Relaxed structures from a DFT study of the 1/2⟨110⟩ 60° dislocation in Pd (Fm-3m)

They can include metastable forms and reference structures, such as a clean host or a free molecule. Learned potentials proposed many of the starting structures, and made any amorphous part.

A clean dipole's atoms and cell (Pd210), relaxed in PBEsol:
210
Lattice="41.7329 0 -0.6855 1.1782 26.8703 0.6773 0 0 2.7419" pbc="T T T"
Pd 40.225 10.156 -0.36
Pd 19.705 0.972 -0.269
Pd 37.111 12.285 -0.28
Pd 24.588 0.844 -0.209
Pd 21.344 3.13 -0.186
Pd 38.768 7.823 -0.187
Pd 35.578 9.956 -0.178
Pd 29.479 0.849 -0.084
Pd 26.193 3.046 -0.119
Pd 22.981 5.309 -0.117
Pd 27.781 5.272 -0.07
Pd 18.157 5.46 -0.148
Pd 24.616 7.516 -0.071
Pd 29.35 7.527 -0.061
Pd 19.884 7.633 -0.096
Pd 34.072 7.646 -0.09
Pd 21.548 9.832 -0.05
Pd 30.909 9.809 -0.084
Pd 27.815 12.014 -0.051
Pd 32.464 12.111 -0.131
Pd 29.376 14.301 -0.061
Pd 34.374 0.994 -0.009
Pd 39.291 1.201 0.032
Pd 31.037 3.097 -0.047
Pd 35.894 3.257 -0.013
Pd 40.803 3.458 0.047
Pd 32.569 5.361 -0.047
Pd 37.377 5.525 -0.039
Pd 26.228 9.751 -0.05
Pd 23.164 12.044 -0.018
Pd 24.75 14.271 0.005
Pd 26.309 16.527 0.027
Pd 23.357 18.833 0.125
Pd 27.823 18.843 0.074
Pd 1.664 8.017 0.198
Pd 25.876 21.107 0.182
Pd 30.948 21.154 0.332
Pd 27.478 23.303 0.32
Pd 22.507 23.362 0.251
Pd 24.147 25.527 0.353
Pd 29.074 25.501 0.485
Pd 32.488 23.359 0.587
Pd 35.966 21.287 0.729
Pd 37.435 23.549 0.716
Pd 42.313 23.737 0.749
Pd 34.02 25.605 0.655
Pd 38.947 25.811 0.711
Pd 2.492 1.372 0.823
Pd 0.552 5.7 0.807
Pd 39.344 19.176 0.844
Pd 40.804 21.467 0.765
Pd 40.979 14.716 0.913
Pd 7.439 1.401 1.008
Pd 4.064 3.578 0.986
Pd 39.431 12.387 1
Pd 37.863 16.854 0.973
Pd 34.677 18.976 1.015
Pd 22.147 0.891 1.123
Pd 17.257 1.077 1.091
Pd 12.351 1.293 1.077
Pd 9.058 3.592 1.139
Pd 41.091 7.93 1.069
Pd 37.905 10.051 1.114
Pd 36.336 14.519 1.087
Pd 27.031 0.831 1.221
Pd 23.77 3.072 1.213
Pd 18.911 3.215 1.168
Pd 14.009 3.43 1.159
Pd 20.574 5.373 1.235
Pd 15.724 5.56 1.219
Pd 5.626 5.777 1.198
Pd 10.74 5.756 1.225
Pd 36.425 7.729 1.245
Pd 33.245 9.874 1.249
Pd 34.789 12.189 1.174
Pd 33.222 16.654 1.192
Pd 31.925 0.907 1.334
Pd 28.616 3.053 1.293
Pd 33.461 3.168 1.343
Pd 25.383 5.274 1.278
Pd 30.175 5.303 1.316
Pd 34.968 5.438 1.326
Pd 26.985 7.504 1.308
Pd 22.247 7.56 1.287
Pd 31.713 7.577 1.301
Pd 17.535 7.728 1.268
Pd 12.922 7.956 1.27
Pd 8.443 8.094 1.298
Pd 23.886 9.773 1.324
Pd 28.57 9.766 1.31
Pd 19.221 9.922 1.317
Pd 14.608 10.153 1.322
Pd 25.49 12.008 1.341
Pd 30.139 12.052 1.288
Pd 27.064 14.269 1.349
Pd 31.693 14.351 1.255
Pd 36.829 1.095 1.382
Pd 41.756 1.3 1.439
Pd 38.34 3.356 1.377
Pd 39.808 5.618 1.366
Pd 3.948 8.03 1.407
Pd 5.432 10.345 1.417
Pd 10.018 10.356 1.351
Pd 20.842 12.122 1.358
Pd 16.219 12.348 1.367
Pd 6.97 12.632 1.427
Pd 11.6 12.568 1.384
Pd 22.434 14.326 1.393
Pd 17.814 14.543 1.41
Pd 13.192 14.771 1.418
Pd 8.545 14.891 1.435
Pd 24.015 16.54 1.425
Pd 28.601 16.558 1.357
Pd 30.084 18.87 1.364
Pd 2.117 25.997 1.445
Pd 2.341 12.552 1.519
Pd 3.896 14.851 1.487
Pd 19.425 16.739 1.455
Pd 0.79 17.031 1.525
Pd 14.813 16.971 1.46
Pd 5.466 17.136 1.466
Pd 10.15 17.124 1.454
Pd 25.586 18.807 1.479
Pd 21.109 18.936 1.507
Pd 16.501 19.165 1.51
Pd 2.324 19.327 1.475
Pd 11.79 19.335 1.491
Pd 7.053 19.396 1.469
Pd 13.466 21.521 1.543
Pd 3.864 21.6 1.461
Pd 8.656 21.624 1.501
Pd 5.425 23.848 1.486
Pd 0.813 10.25 1.579
Pd 23.31 21.139 1.552
Pd 28.421 21.125 1.583
Pd 18.319 21.332 1.558
Pd 24.987 23.306 1.64
Pd 20.035 23.462 1.618
Pd 15.131 23.678 1.61
Pd 10.271 23.825 1.566
Pd 7.011 26.069 1.559
Pd 21.692 25.6 1.701
Pd 16.785 25.815 1.686
Pd 11.895 26.004 1.656
Pd 29.982 23.324 1.798
Pd 26.605 25.498 1.772
Pd 33.493 21.203 1.981
Pd 34.973 23.448 2.047
Pd 31.552 25.531 1.959
Pd 38.396 21.38 2.131
Pd 39.88 23.648 2.105
Pd 36.485 25.705 2.061
Pd 41.402 25.912 2.101
Pd 1.557 3.545 2.196
Pd 41.698 19.258 2.18
Pd 4.97 1.4 2.297
Pd 41.753 12.481 2.28
Pd 40.19 16.949 2.266
Pd 37.001 19.082 2.274
Pd 9.896 1.369 2.426
Pd 38.657 14.621 2.366
Pd 35.542 16.75 2.446
Pd 14.805 1.189 2.457
Pd 16.466 3.319 2.532
Pd 11.538 3.532 2.527
Pd 6.567 3.598 2.461
Pd 3.099 5.748 2.456
Pd 34.015 14.424 2.549
Pd 13.258 5.665 2.592
Pd 8.174 5.792 2.596
Pd 15.21 7.837 2.636
Pd 32.37 18.886 2.569
Pd 6.208 8.059 2.701
Pd 10.673 8.061 2.651
Pd 16.908 10.031 2.688
Pd 12.313 10.271 2.704
Pd 7.724 10.374 2.748
Pd 18.528 12.229 2.733
Pd 13.912 12.467 2.744
Pd 30.903 16.596 2.664
Pd 4.658 12.601 2.835
Pd 9.285 12.627 2.771
Pd 20.122 14.425 2.774
Pd 15.506 14.663 2.786
Pd 6.22 14.887 2.827
Pd 10.871 14.851 2.795
Pd 21.72 16.621 2.815
Pd 17.125 16.86 2.831
Pd 7.808 17.149 2.827
Pd 12.487 17.062 2.828
Pd 4.687 19.375 2.838
Pd 9.422 19.382 2.849
Pd 1.47 21.543 2.824
Pd 6.258 21.629 2.849
Pd 3.004 23.807 2.826
Pd 3.131 10.307 2.851
Pd 1.571 14.793 2.905
Pd 3.127 17.094 2.859
Pd 18.824 19.055 2.883
Pd 14.153 19.26 2.874
Pd 20.788 21.227 2.927
Pd 15.884 21.433 2.926
Pd 11.058 21.587 2.896
Pd 7.848 23.853 2.899
Pd 4.563 26.053 2.864
Pd 17.576 23.573 2.987
Pd 12.697 23.765 2.965
Pd 14.337 25.921 3.048
Pd 9.454 26.054 2.989
Pd 19.238 25.703 3.062

A clean dipole's atoms and cell (Pd210), relaxed in PBEsol:
210
Lattice="41.7345 0 -0.6855 1.2351 26.8698 0.71 0 0 2.7419" pbc="T T T"
Pd 24.867 0.891 -0.252
Pd 19.975 1.076 -0.29
Pd 40.641 10.061 -0.257
Pd 26.492 3.073 -0.159
Pd 21.631 3.214 -0.208
Pd 37.527 12.2 -0.198
Pd 29.753 0.835 -0.149
Pd 31.338 3.06 -0.08
Pd 28.109 5.276 -0.094
Pd 32.9 5.312 -0.058
Pd 23.299 5.372 -0.139
Pd 37.693 5.449 -0.053
Pd 29.714 7.509 -0.064
Pd 24.978 7.56 -0.085
Pd 34.442 7.587 -0.073
Pd 20.267 7.727 -0.107
Pd 39.157 7.74 -0.13
Pd 31.303 9.773 -0.062
Pd 21.958 9.92 -0.054
Pd 35.98 9.884 -0.123
Pd 32.876 12.061 -0.083
Pd 34.434 14.361 -0.116
Pd 34.645 0.918 -0.042
Pd 39.547 1.105 -0.002
Pd 36.183 3.179 -0.035
Pd 41.059 3.365 -0.008
Pd 26.621 9.774 -0.047
Pd 28.228 12.012 -0.029
Pd 23.581 12.12 -0.011
Pd 25.174 14.324 0.025
Pd 29.803 14.277 -0.02
Pd 31.341 16.566 -0.01
Pd 32.822 18.872 -0.013
Pd 26.754 16.542 0.06
Pd 28.317 18.816 0.117
Pd 23.845 18.93 0.146
Pd 26.096 21.139 0.195
Pd 31.204 21.132 0.24
Pd 27.764 23.309 0.293
Pd 2.092 7.936 0.389
Pd 29.382 25.501 0.434
Pd 24.467 25.598 0.352
Pd 32.763 23.329 0.47
Pd 34.33 25.54 0.622
Pd 2.737 1.307 0.734
Pd 0.794 5.627 0.662
Pd 36.27 21.21 0.657
Pd 37.747 23.458 0.703
Pd 39.259 25.716 0.712
Pd 4.27 3.553 0.799
Pd 41.16 21.388 0.777
Pd 42.649 23.656 0.751
Pd 7.682 1.407 0.9
Pd 39.75 19.092 0.905
Pd 12.611 1.374 1.037
Pd 41.399 14.63 0.995
Pd 22.424 0.971 1.094
Pd 17.522 1.19 1.073
Pd 14.254 3.536 1.144
Pd 9.281 3.603 1.07
Pd 5.81 5.756 1.054
Pd 39.85 12.295 1.091
Pd 38.286 16.762 1.07
Pd 27.308 0.846 1.161
Pd 24.065 3.129 1.181
Pd 19.186 3.319 1.154
Pd 20.881 5.458 1.219
Pd 15.976 5.668 1.214
Pd 10.885 5.796 1.214
Pd 41.501 7.832 1.183
Pd 38.313 9.966 1.192
Pd 35.202 12.121 1.24
Pd 36.756 14.435 1.176
Pd 35.113 18.893 1.181
Pd 32.2 0.857 1.286
Pd 28.916 3.049 1.251
Pd 33.759 3.106 1.319
Pd 38.614 3.268 1.347
Pd 25.707 5.309 1.252
Pd 30.506 5.277 1.298
Pd 35.294 5.372 1.318
Pd 40.101 5.535 1.321
Pd 27.346 7.517 1.298
Pd 32.08 7.535 1.307
Pd 22.615 7.632 1.273
Pd 36.802 7.657 1.277
Pd 17.945 7.838 1.261
Pd 8.948 8.063 1.326
Pd 13.413 8.066 1.274
Pd 24.284 9.831 1.321
Pd 28.963 9.756 1.321
Pd 33.642 9.819 1.286
Pd 19.645 10.031 1.316
Pd 15.051 10.277 1.331
Pd 30.552 12.022 1.321
Pd 32.116 14.31 1.312
Pd 33.645 16.603 1.292
Pd 37.093 1.005 1.353
Pd 10.462 10.377 1.375
Pd 25.902 12.044 1.354
Pd 21.266 12.227 1.364
Pd 16.65 12.471 1.374
Pd 12.023 12.631 1.401
Pd 27.49 14.274 1.379
Pd 22.862 14.421 1.407
Pd 18.246 14.664 1.418
Pd 13.612 14.856 1.427
Pd 29.048 16.535 1.403
Pd 24.459 16.616 1.45
Pd 2.438 25.919 1.431
Pd 5.867 10.315 1.48
Pd 7.397 12.607 1.465
Pd 4.313 14.8 1.536
Pd 8.962 14.892 1.458
Pd 19.866 16.859 1.466
Pd 5.874 17.1 1.493
Pd 15.231 17.066 1.462
Pd 10.554 17.154 1.461
Pd 26.088 18.832 1.507
Pd 30.557 18.853 1.45
Pd 21.566 19.052 1.521
Pd 2.717 19.265 1.502
Pd 16.904 19.264 1.511
Pd 7.44 19.381 1.474
Pd 12.175 19.388 1.485
Pd 4.23 21.549 1.464
Pd 9.018 21.635 1.486
Pd 13.819 21.593 1.533
Pd 5.769 23.813 1.466
Pd 10.613 23.86 1.536
Pd 7.331 26.06 1.502
Pd 4.399 8.026 1.578
Pd 2.758 12.488 1.596
Pd 1.202 16.957 1.583
Pd 28.664 21.114 1.571
Pd 23.564 21.224 1.568
Pd 18.648 21.436 1.565
Pd 25.282 23.36 1.64
Pd 20.347 23.572 1.63
Pd 15.464 23.769 1.604
Pd 12.223 26.059 1.627
Pd 1.228 10.163 1.699
Pd 30.258 23.309 1.723
Pd 22.012 25.701 1.71
Pd 17.108 25.923 1.691
Pd 33.731 21.161 1.756
Pd 26.922 25.528 1.75
Pd 31.853 25.506 1.893
Pd 35.267 23.368 1.996
Pd 0.273 1.209 2.072
Pd 1.786 3.465 2.085
Pd 3.265 5.71 2.145
Pd 38.735 21.297 2.125
Pd 40.206 23.559 2.107
Pd 36.796 25.616 2.053
Pd 41.719 25.82 2.1
Pd 5.205 1.379 2.169
Pd 42.096 19.184 2.221
Pd 6.776 3.586 2.329
Pd 40.608 16.864 2.343
Pd 15.066 1.297 2.433
Pd 10.152 1.407 2.357
Pd 42.17 12.395 2.372
Pd 37.422 18.989 2.377
Pd 16.726 3.433 2.521
Pd 11.773 3.596 2.495
Pd 39.078 14.53 2.456
Pd 18.445 5.56 2.584
Pd 8.338 5.782 2.552
Pd 13.452 5.761 2.588
Pd 15.661 7.961 2.636
Pd 35.966 16.664 2.557
Pd 11.184 8.096 2.663
Pd 17.345 10.155 2.691
Pd 12.756 10.361 2.72
Pd 18.958 12.348 2.739
Pd 6.686 8.04 2.78
Pd 8.17 10.35 2.787
Pd 9.709 12.636 2.798
Pd 14.339 12.573 2.756
Pd 20.554 14.541 2.785
Pd 15.933 14.774 2.793
Pd 11.286 14.896 2.809
Pd 22.165 16.734 2.832
Pd 17.556 16.973 2.837
Pd 8.213 17.142 2.842
Pd 12.895 17.129 2.83
Pd 9.806 19.402 2.847
Pd 1.832 21.473 2.835
Pd 6.624 21.606 2.842
Pd 3.346 23.743 2.819
Pd 4.886 26.003 2.828
Pd 5.08 12.559 2.891
Pd 6.638 14.857 2.861
Pd 3.536 17.037 2.9
Pd 19.249 19.166 2.89
Pd 5.077 19.333 2.854
Pd 14.543 19.341 2.869
Pd 21.088 21.332 2.94
Pd 16.228 21.526 2.924
Pd 11.416 21.631 2.88
Pd 13.037 23.83 2.946
Pd 8.19 23.855 2.866
Pd 9.779 26.076 2.938
Pd 3.548 10.258 2.953
Pd 1.987 14.723 2.971
Pd 22.809 23.459 3.004
Pd 17.9 23.68 2.993
Pd 14.664 26.009 3.039
Pd 19.558 25.815 3.074
